Relaxed surfaces of KWO3 (Pm-3m)

Miller indices refer to the conventional cell with roughly a = 4.0 Å. A slab's termination, or an adsorbate's site, needn't be the most stable one. Unless it was free, the lattice is the bulk crystal's, which may come from another functional.

A (110) slab (6 K, 18 O and 6 W atoms), relaxed in r2SCAN with the first 12 atoms held:
30
Lattice="3.9231 0 0 0 5.5481 0 0 0 32.2042" pbc="T T F"
O 0 1.387 13.328
O 0 4.161 13.328
K 1.962 0 14.715
W 0 2.774 14.715
O 1.962 2.774 14.715
O 0 1.387 16.102
O 0 4.161 16.102
W 0 0 17.489
O 1.962 0 17.489
K 1.962 2.774 17.489
O 0 1.387 18.876
O 0 4.161 18.876
O 0 3.51 7.7
K 1.962 5.417 8.664
O 1.962 2.693 9.32
W 0 2.8 9.311
O 0 1.189 10.364
O 0 4.105 10.603
O 1.962 5.547 11.945
K 1.962 2.751 12.007
W 0 5.537 11.972
W 0 2.763 20.233
K 1.962 5.525 20.197
O 1.962 2.773 20.259
O 0 1.331 21.601
O 0 3.963 21.841
W 0 0.026 22.894
O 1.962 5.467 22.884
K 1.962 2.643 23.54
O 0 0.736 24.504
